Relaxed surfaces of SnCdAs2 (P-4m2)

Miller indices refer to the conventional cell with roughly a = 4.3 Å, c = 6.2 Å. A slab's termination, or an adsorbate's site, needn't be the most stable one. Unless it was free, the lattice is the bulk crystal's, which may come from another functional.

A (001) slab (12 As, 6 Cd and 6 Sn atoms), relaxed in r2SCAN+rVV10:
24
Lattice="6.0157 0 0 0 6.0157 0 0 0 32.9035" pbc="T T F"
Cd 3.008 0 8.318
As 4.769 1.761 8.653
As 1.247 4.255 8.653
Sn 0 0 10.268
Sn 3.008 3.008 10.268
As 1.542 1.466 11.837
As 4.474 4.549 11.837
Cd 0 3.008 13.283
Cd 3.008 0 13.445
As 4.542 1.534 14.897
As 1.474 4.482 14.897
Sn 0 0 16.452
Sn 3.008 3.008 16.452
As 1.534 1.474 18.006
As 4.482 4.542 18.006
Cd 0 3.008 19.458
Cd 3.008 0 19.62
As 4.549 1.542 21.066
As 1.466 4.474 21.066
Sn 0 0 22.636
Sn 3.008 3.008 22.636
As 1.761 1.247 24.25
As 4.255 4.769 24.25
Cd 0 3.008 24.586

A (210) slab (28 As, 14 Cd and 14 Sn atoms), relaxed in r2SCAN+rVV10:
56
Lattice="9.5116 0 0 0 12.349 0 0 0 27.6963" pbc="T T F"
As 9.345 8.385 7.304
Sn 4.122 5.39 7.796
As 1.293 10.264 7.9
As 1.671 4.63 7.953
Cd 7.041 8.733 8.42
Cd 6.208 3.36 8.742
As 4.714 1.321 8.763
Sn 0.287 6.495 9.138
As 4.732 7.705 9.062
Sn 0.023 11.751 9.567
Cd 2.903 2.991 9.779
Cd 2.842 9.386 9.922
As 7.745 4.948 10.036
As 7.233 10.795 10.097
As 0.925 1.511 10.881
Sn 5.536 0.275 10.979
Sn 5.704 6.29 11.083
As 1.105 7.842 11.2
Cd 8.566 3.16 11.834
As 3.79 4.605 11.853
Cd 8.543 9.297 11.917
As 3.748 10.905 11.879
Sn 1.856 0.056 12.908
As 6.665 1.651 12.882
Sn 1.976 6.165 12.971
As 6.633 7.843 12.979
As 0.022 4.633 13.833
Cd 4.693 9.429 13.841
Cd 4.819 3.254 13.855
As 9.489 10.808 13.863
As 2.878 1.668 14.717
Sn 7.536 12.339 14.725
Sn 7.655 6.23 14.789
As 2.847 7.825 14.814
Cd 0.968 3.122 15.779
As 5.764 4.73 15.817
As 5.721 10.779 15.843
Cd 0.946 9.335 15.862
As 8.407 1.668 16.496
Sn 3.807 0.116 16.613
Sn 3.976 6.449 16.717
As 8.587 7.685 16.816
As 2.278 4.62 17.599
As 1.766 11.122 17.661
Cd 6.669 3.211 17.775
Cd 6.609 9.166 17.918
Sn 9.489 5.576 18.129
Sn 9.225 0.321 18.558
As 4.779 1.531 18.634
As 4.798 7.495 18.933
Cd 3.304 9.534 18.955
Cd 2.471 2.559 19.276
As 7.841 10.804 19.743
As 8.219 4.09 19.796
Sn 5.39 11.565 19.9
As 0.167 2.211 20.392

A (102) slab (24 As, 12 Cd and 12 Sn atoms), relaxed in r2SCAN+rVV10 with the first 16 atoms held:
48
Lattice="8.5074 0 0 0 10.5119 0 0 0 28.1397" pbc="T T F"
As 0 4.619 12.187
As 4.254 4.619 12.187
Sn 0 7.254 12.196
Sn 4.254 7.254 12.196
Cd 2.127 0.276 13.445
Cd 6.381 0.276 13.445
As 2.127 8.167 13.454
As 6.381 8.167 13.454
As 0 1.177 14.686
As 4.254 1.177 14.686
Sn 0 3.811 14.694
Sn 4.254 3.811 14.694
Cd 2.127 7.346 15.944
Cd 6.381 7.346 15.944
As 2.127 4.724 15.953
As 6.381 4.724 15.953
Sn 0.133 3.465 6.953
Sn 4.12 3.465 6.953
As 0.896 0.788 7.157
As 3.357 0.788 7.157
As 6.381 4.118 8.302
As 2.127 4.56 8.319
Cd 6.381 6.651 8.862
Cd 2.127 7.05 8.883
Sn 0.112 0.255 9.648
Sn 4.142 0.255 9.648
As 4.331 8.095 9.688
As 8.43 8.095 9.688
As 6.381 1.066 10.846
Cd 2.127 3.81 10.842
As 2.127 1.171 11.043
Cd 6.381 3.69 10.969
Sn 4.262 0.325 17.156
Sn 8.499 0.325 17.156
As 4.255 8.207 17.263
As 8.507 8.207 17.263
As 2.127 1.431 18.329
As 6.381 1.433 18.352
Cd 2.127 4.186 18.534
Cd 6.381 4.192 18.538
Sn 0.001 7.225 19.794
Sn 4.253 7.225 19.794
As 0.002 4.67 19.98
As 4.252 4.67 19.98
Cd 2.127 10.147 20.092
Cd 6.381 10.144 20.108
As 2.127 7.964 21.284
As 6.381 7.955 21.287

A (211) slab (14 As, 7 Cd and 7 Sn atoms), relaxed in r2SCAN+rVV10 with the first 12 atoms held:
28
Lattice="7.4979 0 0 -2.6714 8.1961 0 0 0 25.7457" pbc="T T F"
As 3.804 1.071 10.826
As 2.487 5.159 10.832
Cd 1.336 0.317 11.284
Sn 0 4.415 11.284
As -1.28 6.273 12.644
As 0.074 2.164 12.65
Sn 5.085 1.421 13.102
Cd 3.749 5.519 13.102
As 3.804 3.279 14.462
As 2.487 7.366 14.468
Cd 1.336 2.525 14.92
Sn 0 6.623 14.92
As 1.043 7.914 7.044
As 2.818 2.003 7.109
Cd -0.767 6.303 7.949
Sn 0.485 1.924 8.191
As -1.153 3.901 8.908
As 4.796 7.765 9.048
Cd 3.688 3.259 9.377
Sn 2.216 7.418 9.42
As -0.039 4.346 16.235
As 1.449 0.292 16.301
Sn 4.943 3.652 16.828
Cd 3.806 7.601 16.881
Cd 1.617 5.222 17.992
Sn 0.726 8.096 18.147
As 5.365 1.523 18.272
As 4.084 5.466 18.453

A (112) slab (14 As, 7 Cd and 7 Sn atoms), relaxed in r2SCAN+rVV10:
28
Lattice="6.0157 0 0 0 8.6205 0 0 0 27.3216" pbc="T T F"
As 4.575 6.574 6.816
As 4.287 2.443 7.061
Cd 5.609 0.224 7.6
Sn 5.71 4.518 7.761
Cd 3.203 6.675 9.09
As 1.567 0.14 9.313
Sn 3.052 2.303 9.386
As 1.652 4.542 9.456
As 4.512 6.726 11.444
Sn 0.1 0.194 11.517
As 4.623 2.375 11.509
Cd 0.02 4.602 11.551
As 1.588 4.578 13.642
As 1.588 0.293 13.68
Cd 3.12 2.436 13.661
Sn 3.079 6.746 13.661
Cd 0.02 0.27 15.771
As 4.623 2.497 15.812
Sn 0.1 4.677 15.805
As 4.512 6.766 15.878
As 1.652 0.33 17.865
Sn 3.052 2.569 17.936
As 1.567 4.732 18.009
Cd 3.203 6.818 18.232
Sn 5.71 0.354 19.561
Cd 5.609 4.648 19.722
As 4.287 2.429 20.261
As 4.575 6.918 20.506

A (311) slab (16 As, 8 Cd and 8 Sn atoms), relaxed in r2SCAN+rVV10 with the first 12 atoms held:
32
Lattice="7.4979 0 0 -0.2582 11.337 0 0 0 24.5683" pbc="T T F"
As 4.9 7.245 10.48
Sn 2.413 6.439 10.807
As 3.546 11.302 11.133
Cd 1.078 10.484 11.464
As 2.487 3.998 11.795
Sn 0 3.192 12.121
As 1.133 8.055 12.447
Cd 6.162 7.237 12.778
As 0.074 0.751 13.109
Sn 4.826 11.282 13.435
As 6.218 4.808 13.762
Cd 3.749 3.99 14.092
As 3.357 10.582 7.257
As 2.787 1.515 7.677
Cd 1.595 8.792 7.989
As 1.584 6.243 8.345
Sn 0.447 1.333 8.751
Cd 6.695 5.82 9.183
As 7.18 10.199 9.15
Sn 4.637 9.717 9.454
As 6.312 3.191 9.738
Cd 3.748 2.376 10.067
As 4.801 8.808 14.409
Sn 2.276 8.035 14.818
As 3.892 1.567 15.118
Cd 1.439 0.556 15.49
Sn 0.457 4.412 15.663
As 2.651 5.668 15.969
Cd 6.47 9.345 16.262
Sn 5.792 0.849 16.841
As 1.43 9.552 16.756
As 0.305 2.445 17.265

A (213) slab (16 As, 8 Cd and 8 Sn atoms), relaxed in r2SCAN+rVV10 with the first 12 atoms held:
32
Lattice="8.6205 0 0 2.099 9.2771 0 0 0 25.5708" pbc="T T F"
Sn 2.324 7.276 11.039
Cd 6.634 7.276 11.039
As 4.487 8.737 11.396
As 8.781 8.74 11.381
Cd 4.535 3.85 12.436
Sn 8.845 3.85 12.436
As 2.388 5.311 12.793
As 6.682 5.315 12.778
Cd 2.436 0.424 13.833
Sn 6.746 0.424 13.833
As 4.583 1.889 14.175
As 8.909 1.885 14.19
As 4.315 8.07 7.574
Sn 4.202 4.476 7.806
Cd 8.514 5.671 8.432
As 2.52 6.583 8.486
As 5.932 6.438 8.589
Sn 2.273 1.168 9.453
As 8.901 3.142 9.779
As 4.331 2.793 9.906
Cd 6.701 1.74 10.038
Sn 6.733 6.252 15.26
Cd 2.576 6.066 15.375
As 8.996 7.653 15.502
As 4.609 7.763 15.663
Cd 8.92 3.303 16.419
Sn 4.653 3.026 16.601
As 6.742 4.526 17.231
As 2.516 4.322 17.286
Sn 2.166 0.511 17.385
Cd 7.883 8.938 17.353
As 4.414 1.288 18.617

A (312) slab (18 As, 9 Cd and 9 Sn atoms), relaxed in r2SCAN+rVV10 with the first 12 atoms held:
36
Lattice="8.6205 0 0 0.2246 10.5095 0 0 0 24.2541" pbc="T T F"
As 4.359 7.786 10.898
As 8.684 7.799 10.89
Sn 4.423 10.42 10.894
Cd 8.733 10.42 10.894
As 2.035 0.765 12.131
As 6.361 0.777 12.123
Sn 2.099 3.399 12.127
Cd 6.409 3.399 12.127
As 4.262 4.266 13.356
As 8.556 4.253 13.365
Cd 4.31 6.887 13.36
Sn 8.62 6.887 13.36
As 7.411 7.615 7.134
As 1.237 7.759 7.183
Cd 6.592 9.999 7.715
Sn 1.817 10.17 7.884
Sn 8.688 3.811 7.962
As 4.059 0.645 8.332
As 8.24 1.166 8.499
Cd 4.338 3.259 8.918
As 6.596 4.304 9.625
Cd 2.201 6.933 9.616
Sn 6.587 6.947 9.62
As 2.103 4.293 9.668
Cd 2.496 10.267 14.528
As 2.125 7.661 14.653
As 6.485 7.709 14.725
Sn 6.449 10.47 14.688
Sn 4.325 3.084 15.731
Cd 0.689 3.332 15.697
As 4.108 0.502 16.144
Cd 7.21 5.668 16.291
As 7.884 1.246 16.417
Sn 1.426 6.288 16.841
As 6.581 3.189 17.139
As 2.558 4.028 17.424
